Relaxed structures from a DFT study of these cases:
- the reaction C6H4N3* + H2O → benzotriazole + OH* at a full inhibitor layer of benzotriazole (bound by benzotriazole + NH2* → C6H4N3* + NH3; 3.4 per nm²) on amorphous Si3N4 with 4.3 NH2 and 4.3 NH per nm²
- H2O adsorbed on a full inhibitor layer of benzotriazole (bound by benzotriazole + NH2* → C6H4N3* + NH3; 3.4 per nm²) on amorphous Si3N4 with 4.3 NH2 and 4.3 NH per nm²

They can include metastable forms and reference structures, such as a clean host or a free molecule. Learned potentials proposed many of the starting structures, and made any amorphous part.

A slab (C24H38N54OSi31), relaxed in r2SCAN+rVV10 with the first 39 atoms held:
148
Lattice="10.7284 0 0 0.5929 10.8538 0 0 0 30" pbc="T T F"
H 2.188 4.547 6
H 5.754 2.33 6.18
H 10.494 4.261 6.169
H 3.997 7.335 6.398
H 6.981 8.052 6.417
H 3.483 2.948 6.589
H 6.258 10.457 6.727
H 5.228 4.859 6.786
Si 1.007 4.577 6.898
H 1.956 8.568 7.009
H 10.335 1.802 7.178
N 3.734 6.919 7.282
Si 5.192 1.868 7.478
N 3.711 2.662 7.536
N 8.811 6.255 7.483
H 2.967 10.382 7.474
N 5.474 0.144 7.553
H 8.732 0.884 7.606
H 11.187 8.916 7.608
N 0.959 6.191 7.706
Si 7.428 7.49 7.714
N 8.138 0.096 7.828
Si 4.791 5.75 7.882
Si 2.231 7.385 7.867
N 10.335 8.554 8.019
N 1.193 3.546 8.275
Si 10.277 6.88 8.401
N 3.258 10.443 8.433
Si 10.619 2.415 8.501
N 6.178 6.616 8.522
Si 6.697 0.455 8.707
N 6.376 2.136 8.839
Si 2.889 3.427 8.774
Si 9.291 9.658 8.783
Si 8.696 4.95 8.914
N 7.897 8.588 8.904
N 9.094 3.269 8.985
N 3.942 4.813 9.137
N 2.371 7.853 9.543
Si 2.27 0.802 9.612
N 0.549 1.149 9.564
Si 3.479 9.261 9.632
Si 7.489 3.034 9.844
N 9.801 5.958 9.788
N 7.269 4.741 9.884
N 3.084 2.274 10.008
N 4.975 8.632 10
Si 6.628 8.923 10.031
Si 6.417 6.199 10.216
N 7.106 10.533 10.335
N 9.652 10.533 10.298
Si 3.936 5.091 10.83
N 3.432 10.571 10.799
Si 10.534 0.263 10.89
Si 1.961 7.077 11.104
N 7.026 7.596 11.093
N 5.004 6.297 11.233
N 2.301 5.34 11.26
N 7.754 2.471 11.48
Si 10.023 5.754 11.454
Si 8.438 10.312 11.484
Si 3.674 2.466 11.629
Si 4.692 7.95 11.624
N 0.976 9.672 11.577
N 4.652 3.813 11.668
N 10.515 4.119 11.844
N 11.108 7.053 11.756
N 3.03 8.01 12.131
N 4.757 1.27 12.206
Si 4.388 10.703 12.243
N 10.493 1.354 12.274
Si 9.425 2.771 12.343
Si 1.44 4.243 12.301
N 8.967 8.839 12.313
Si 10.645 8.581 12.421
Si 6.475 1.678 12.503
N 8.675 5.99 12.474
Si 7.95 7.496 12.491
N 2.219 2.721 12.584
H 4.89 4.097 12.626
N 5.274 9.284 12.573
Si 2.137 9.374 12.839
N 7.409 0.329 12.868
Si 1.293 1.388 13.181
H 8.613 5.404 13.302
N 2.946 10.846 13.296
H 5.698 9.209 13.509
H 8.054 10.675 13.747
N 9.049 3.208 13.932
N 1.451 5.122 13.893
N 0.84 8.872 13.853
N 6.264 2.419 14.162
N 7.237 7.498 14.179
N 2.574 5.693 14.305
N 5.487 3.45 14.448
H 9.671 3.875 14.383
H 8.644 2.557 14.589
N 0.366 5.345 14.63
H 0.862 8.339 14.706
N 6.694 8.561 14.776
N 0.881 1.746 14.896
N 7.53 6.479 14.992
N 6.697 1.71 15.214
H 9.924 10.448 15.326
C 2.2 6.366 15.412
H 7.914 0.064 15.625
N 10.738 0.986 15.555
N 1.463 2.718 15.592
C 0.813 6.137 15.625
O 9.043 10.112 15.567
C 5.393 3.435 15.795
H 3.98 7.44 16.059
C 6.612 8.22 16.069
C 7.139 6.908 16.205
C 2.93 7.24 16.237
C 6.162 2.344 16.274
H 4.088 5.077 16.318
C 4.682 4.255 16.68
C 10.856 6.764 16.68
C 10.729 1.511 16.794
C 0.907 2.606 16.814
H 9.796 6.613 16.83
H 5.733 9.942 17.063
C 6.133 8.942 17.175
C 2.241 7.85 17.26
C 7.208 6.282 17.462
C 0.858 7.614 17.477
C 6.257 2.054 17.645
H 7.597 5.276 17.569
H 9.321 0.298 17.912
C 9.996 1.146 17.938
H 2.761 8.547 17.907
H 6.853 1.224 18.003
C 1.078 3.386 17.97
C 4.771 3.954 18.017
H 1.75 4.235 17.976
H 11.091 8.141 18.284
C 6.212 8.313 18.394
C 5.551 2.872 18.497
C 6.744 7.002 18.535
H 4.24 4.569 18.734
C 10.183 1.918 19.059
C 0.342 3.027 19.073
H 5.862 8.827 19.282
H 6.773 6.56 19.524
H 5.586 2.687 19.564
H 9.638 1.681 19.965
H 0.435 3.603 19.987

A slab (C24H38N54OSi31), relaxed in r2SCAN+rVV10 with the first 39 atoms held:
148
Lattice="10.7284 0 0 0.5929 10.8538 0 0 0 30" pbc="T T F"
H 2.188 4.547 6
H 5.754 2.33 6.18
H 10.494 4.261 6.169
H 3.997 7.335 6.398
H 6.981 8.052 6.417
H 3.483 2.948 6.589
H 6.258 10.457 6.727
H 5.228 4.859 6.786
Si 1.007 4.577 6.898
H 1.956 8.568 7.009
H 10.335 1.802 7.178
N 3.734 6.919 7.282
Si 5.192 1.868 7.478
N 3.711 2.662 7.536
N 8.811 6.255 7.483
H 2.967 10.382 7.474
N 5.474 0.144 7.553
H 8.732 0.884 7.606
H 11.187 8.916 7.608
N 0.959 6.191 7.706
Si 7.428 7.49 7.714
N 8.138 0.096 7.828
Si 4.791 5.75 7.882
Si 2.231 7.385 7.867
N 10.335 8.554 8.019
N 1.193 3.546 8.275
Si 10.277 6.88 8.401
N 3.258 10.443 8.433
Si 10.619 2.415 8.501
N 6.178 6.616 8.522
Si 6.697 0.455 8.707
N 6.376 2.136 8.839
Si 2.889 3.427 8.774
Si 9.291 9.658 8.783
Si 8.696 4.95 8.914
N 7.897 8.588 8.904
N 9.094 3.269 8.985
N 3.942 4.813 9.137
N 2.371 7.853 9.543
Si 2.269 0.802 9.611
N 0.548 1.144 9.556
Si 3.478 9.261 9.636
Si 7.489 3.034 9.842
N 9.801 5.958 9.785
N 7.269 4.742 9.884
N 3.079 2.275 10.009
N 4.976 8.638 10.01
Si 6.629 8.927 10.029
Si 6.417 6.199 10.215
N 7.105 10.535 10.337
N 9.648 10.533 10.299
Si 3.936 5.089 10.831
N 3.427 10.571 10.804
Si 10.531 0.261 10.882
Si 1.965 7.075 11.103
N 7.021 7.601 11.095
N 5.006 6.295 11.233
N 2.302 5.339 11.262
Si 10.027 5.752 11.449
N 7.751 2.472 11.475
Si 8.435 10.326 11.492
Si 3.664 2.464 11.632
Si 4.704 7.947 11.632
N 0.979 9.674 11.575
N 4.644 3.811 11.677
N 11.108 7.055 11.745
N 10.517 4.118 11.834
N 3.036 8.01 12.126
N 4.752 1.269 12.2
Si 4.389 10.705 12.244
N 10.484 1.357 12.253
Si 9.419 2.773 12.334
Si 1.437 4.243 12.302
N 8.97 8.85 12.319
Si 10.648 8.581 12.416
Si 6.463 1.702 12.51
N 8.684 5.994 12.47
Si 7.961 7.499 12.482
N 2.209 2.716 12.589
H 4.843 4.089 12.648
N 5.268 9.283 12.597
Si 2.137 9.366 12.835
N 7.401 0.35 12.876
Si 1.266 1.388 13.171
H 8.582 5.378 13.273
N 2.94 10.845 13.303
H 5.735 9.242 13.508
N 0.848 8.85 13.843
H 7.957 10.708 13.757
N 9.045 3.219 13.917
N 1.451 5.116 13.897
N 6.229 2.444 14.162
N 7.257 7.529 14.159
N 2.573 5.697 14.298
H 9.679 3.871 14.373
N 5.306 3.35 14.464
H 8.624 2.569 14.568
N 0.372 5.327 14.647
H 0.869 8.339 14.709
N 6.903 8.658 14.787
N 0.807 1.701 14.877
N 7.332 6.442 14.927
H 3.109 0.16 15.211
N 6.792 1.815 15.198
C 2.207 6.363 15.411
N 10.655 0.893 15.46
N 1.361 2.644 15.645
C 0.824 6.119 15.639
C 5.25 3.322 15.811
O 3.614 0.387 16.008
H 3.988 7.444 16.048
C 6.71 8.277 16.063
H 3.372 1.306 16.174
C 6.993 6.885 16.15
C 2.939 7.24 16.231
C 6.194 2.365 16.268
H 3.682 4.707 16.37
C 10.616 1.339 16.727
C 4.42 4.002 16.716
C 10.873 6.73 16.708
C 0.772 2.448 16.84
H 9.819 6.548 16.882
H 6.026 10.064 17.089
C 6.302 9.021 17.184
C 2.253 7.849 17.256
H 7.132 5.145 17.446
C 6.916 6.203 17.377
C 0.876 7.591 17.494
C 6.358 2.09 17.636
H 9.222 0.02 17.739
C 9.881 0.875 17.831
H 2.77 8.56 17.889
H 7.087 1.367 17.974
C 4.581 3.708 18.049
C 0.905 3.148 18.052
H 1.549 4.015 18.129
H 11.118 8.103 18.316
C 6.227 8.331 18.37
C 5.541 2.771 18.506
C 6.538 6.947 18.468
H 3.96 4.21 18.781
C 10.041 1.559 19.012
C 0.17 2.688 19.117
H 5.912 8.853 19.266
H 6.46 6.466 19.435
H 5.622 2.585 19.57
H 9.496 1.241 19.892
H 0.238 3.197 20.071

A slab (C24H36N54Si31), relaxed in r2SCAN+rVV10 with the first 39 atoms held:
145
Lattice="10.7284 0 0 0.5929 10.8538 0 0 0 30" pbc="T T F"
H 2.188 4.547 6
H 5.754 2.33 6.18
H 10.494 4.261 6.169
H 3.997 7.335 6.398
H 6.981 8.052 6.417
H 3.483 2.948 6.589
H 6.258 10.457 6.727
H 5.228 4.859 6.786
Si 1.007 4.577 6.898
H 1.956 8.568 7.009
H 10.335 1.802 7.178
N 3.734 6.919 7.282
Si 5.192 1.868 7.478
N 3.711 2.662 7.536
N 8.811 6.255 7.483
H 2.967 10.382 7.474
N 5.474 0.144 7.553
H 8.732 0.884 7.606
H 11.187 8.916 7.608
N 0.959 6.191 7.706
Si 7.428 7.49 7.714
N 8.138 0.096 7.828
Si 4.791 5.75 7.882
Si 2.231 7.385 7.867
N 10.335 8.554 8.019
N 1.193 3.546 8.275
Si 10.277 6.88 8.401
N 3.258 10.443 8.433
Si 10.619 2.415 8.501
N 6.178 6.616 8.522
Si 6.697 0.455 8.707
N 6.376 2.136 8.839
Si 2.889 3.427 8.774
Si 9.291 9.658 8.783
Si 8.696 4.95 8.914
N 7.897 8.588 8.904
N 9.094 3.269 8.985
N 3.942 4.813 9.137
N 2.371 7.853 9.543
Si 2.269 0.801 9.612
N 0.548 1.146 9.559
Si 3.479 9.261 9.634
Si 7.49 3.034 9.84
N 9.801 5.957 9.787
N 7.269 4.742 9.884
N 3.079 2.275 10.01
N 4.977 8.634 10.007
Si 6.629 8.926 10.031
Si 6.417 6.199 10.215
N 7.106 10.534 10.337
N 9.65 10.535 10.299
Si 3.937 5.088 10.831
N 3.432 10.57 10.8
Si 10.533 0.264 10.887
Si 1.965 7.076 11.104
N 7.026 7.598 11.094
N 5.006 6.295 11.234
N 2.303 5.34 11.267
N 7.753 2.469 11.471
Si 10.027 5.751 11.451
Si 8.438 10.324 11.49
Si 3.665 2.465 11.633
Si 4.698 7.947 11.63
N 0.978 9.674 11.576
N 4.65 3.809 11.67
N 11.107 7.053 11.748
N 10.515 4.118 11.843
N 3.034 8.012 12.129
N 4.751 1.268 12.203
Si 4.382 10.705 12.248
N 10.49 1.357 12.261
Si 9.42 2.768 12.337
Si 1.439 4.242 12.306
N 8.971 8.849 12.318
Si 10.649 8.581 12.416
Si 6.465 1.697 12.498
N 8.683 5.993 12.475
Si 7.963 7.499 12.48
N 2.214 2.72 12.593
H 4.88 4.092 12.633
N 5.27 9.283 12.591
Si 2.137 9.373 12.84
N 7.403 0.349 12.873
Si 1.279 1.385 13.184
H 8.584 5.377 13.278
N 2.941 10.847 13.298
H 5.734 9.239 13.501
N 0.845 8.854 13.847
H 7.954 10.705 13.753
N 9.019 3.212 13.919
N 1.444 5.121 13.902
N 6.238 2.448 14.146
N 7.278 7.547 14.174
N 2.553 5.723 14.309
N 5.453 3.478 14.427
H 9.665 3.848 14.382
H 8.629 2.538 14.563
N 0.362 5.301 14.656
H 0.872 8.326 14.702
N 6.912 8.682 14.782
N 0.817 1.724 14.883
N 7.403 6.485 14.968
N 6.662 1.731 15.192
C 2.173 6.369 15.428
N 10.608 0.985 15.473
N 1.417 2.65 15.632
C 0.798 6.091 15.657
C 5.343 3.449 15.772
H 3.928 7.487 16.073
C 6.762 8.333 16.07
C 6.114 2.357 16.25
C 7.083 6.952 16.188
H 4.023 5.079 16.289
C 2.886 7.25 16.262
C 10.575 1.474 16.725
C 4.617 4.259 16.655
C 10.838 6.663 16.741
C 0.802 2.524 16.823
H 9.791 6.452 16.916
H 6.11 10.142 17.083
C 6.374 9.097 17.184
C 2.194 7.811 17.309
C 7.062 6.306 17.437
H 7.314 5.257 17.53
C 0.825 7.517 17.548
C 6.196 2.068 17.623
H 9.064 0.298 17.744
C 9.778 1.109 17.824
H 6.801 1.248 17.987
C 0.959 3.255 18.014
C 4.692 3.953 17.991
H 2.699 8.511 17.965
H 1.671 4.068 18.079
H 11.06 7.996 18.385
C 6.349 8.442 18.393
C 5.476 2.875 18.473
C 6.697 7.07 18.518
H 4.148 4.561 18.705
C 9.95 1.83 18.98
C 0.16 2.894 19.072
H 6.056 8.985 19.284
H 5.505 2.686 19.539
H 6.662 6.616 19.501
H 9.354 1.591 19.854
H 0.241 3.432 20.008

A slab (C18H33N51OSi31), relaxed in r2SCAN+rVV10 with the first 39 atoms held:
134
Lattice="10.7284 0 0 0.5929 10.8538 0 0 0 30" pbc="T T F"
H 2.188 4.547 6
H 5.754 2.33 6.18
H 10.494 4.261 6.169
H 3.997 7.335 6.398
H 6.981 8.052 6.417
H 3.483 2.948 6.589
H 6.258 10.457 6.727
H 5.228 4.859 6.786
Si 1.007 4.577 6.898
H 1.956 8.568 7.009
H 10.335 1.802 7.178
N 3.734 6.919 7.282
Si 5.192 1.868 7.478
N 3.711 2.662 7.536
N 8.811 6.255 7.483
H 2.967 10.382 7.474
N 5.474 0.144 7.553
H 8.732 0.884 7.606
H 11.187 8.916 7.608
N 0.959 6.191 7.706
Si 7.428 7.49 7.714
N 8.138 0.096 7.828
Si 4.791 5.75 7.882
Si 2.231 7.385 7.867
N 10.335 8.554 8.019
N 1.193 3.546 8.275
Si 10.277 6.88 8.401
N 3.258 10.443 8.433
Si 10.619 2.415 8.501
N 6.178 6.616 8.522
Si 6.697 0.455 8.707
N 6.376 2.136 8.839
Si 2.889 3.427 8.774
Si 9.291 9.658 8.783
Si 8.696 4.95 8.914
N 7.897 8.588 8.904
N 9.094 3.269 8.985
N 3.942 4.813 9.137
N 2.371 7.853 9.543
Si 2.261 0.797 9.615
N 0.538 1.143 9.572
Si 3.48 9.261 9.638
Si 7.492 3.035 9.826
N 9.805 5.955 9.788
N 7.271 4.742 9.883
N 3.081 2.267 9.999
N 4.978 8.641 10.021
Si 6.637 8.917 10.036
Si 6.425 6.203 10.214
N 7.105 10.532 10.348
N 9.644 10.513 10.319
Si 3.938 5.091 10.826
N 3.42 10.566 10.807
Si 10.524 0.255 10.904
Si 1.96 7.079 11.111
N 7.045 7.589 11.076
N 5.012 6.29 11.237
N 2.308 5.344 11.279
N 7.758 2.459 11.444
Si 10.018 5.756 11.458
Si 8.428 10.304 11.517
Si 3.665 2.46 11.618
N 4.656 3.797 11.635
Si 4.704 7.941 11.634
N 0.956 9.67 11.616
N 10.514 4.117 11.841
N 11.104 7.052 11.76
N 3.035 8.009 12.135
N 4.742 1.263 12.201
N 10.484 1.352 12.286
Si 9.414 2.766 12.321
Si 1.441 4.236 12.301
Si 4.373 10.699 12.259
N 8.942 8.838 12.378
Si 6.453 1.713 12.457
N 8.696 6.004 12.506
Si 7.897 7.487 12.535
Si 10.626 8.567 12.45
N 2.212 2.708 12.559
H 4.99 4.117 12.554
N 5.276 9.279 12.607
N 7.386 0.371 12.885
Si 2.128 9.357 12.857
Si 1.285 1.385 13.189
H 8.537 5.284 13.205
N 2.934 10.834 13.309
H 5.613 9.13 13.55
H 7.97 10.764 13.782
N 8.973 3.218 13.895
N 1.451 5.053 13.936
O 7.001 7.535 13.919
N 0.85 8.817 13.881
N 6.246 2.646 14.01
N 5.946 3.932 14.156
H 6.802 6.664 14.278
H 9.688 3.782 14.357
N 2.507 5.712 14.395
H 8.66 2.489 14.523
N 0.373 5.055 14.718
H 0.921 8.206 14.68
N 0.945 1.812 14.9
N 6.366 1.941 15.13
C 5.866 4.094 15.491
N 10.607 1.428 15.6
N 1.897 2.469 15.571
C 2.086 6.204 15.581
C 0.745 5.78 15.787
H 5.344 6.178 15.789
C 6.134 2.843 16.104
C 5.581 5.233 16.258
H 3.702 7.458 16.329
C 2.707 7.07 16.5
C 0.134 1.897 16.835
C 1.401 2.547 16.816
C 10.744 6.154 16.928
H 9.729 5.81 17.081
C 6.125 2.701 17.501
C 5.583 5.08 17.624
C 1.976 7.441 17.603
C 0.652 6.98 17.823
H 2.881 3.673 17.938
H 9.123 1.362 18.021
H 6.315 1.743 17.967
C 10.089 1.852 18.008
C 1.923 3.166 17.965
C 5.852 3.83 18.238
H 5.358 5.932 18.255
H 2.412 8.123 18.324
H 10.86 7.305 18.715
C 10.615 2.463 19.12
C 1.151 3.112 19.099
H 5.832 3.769 19.319
H 10.052 2.46 20.046
H 1.504 3.584 20.008
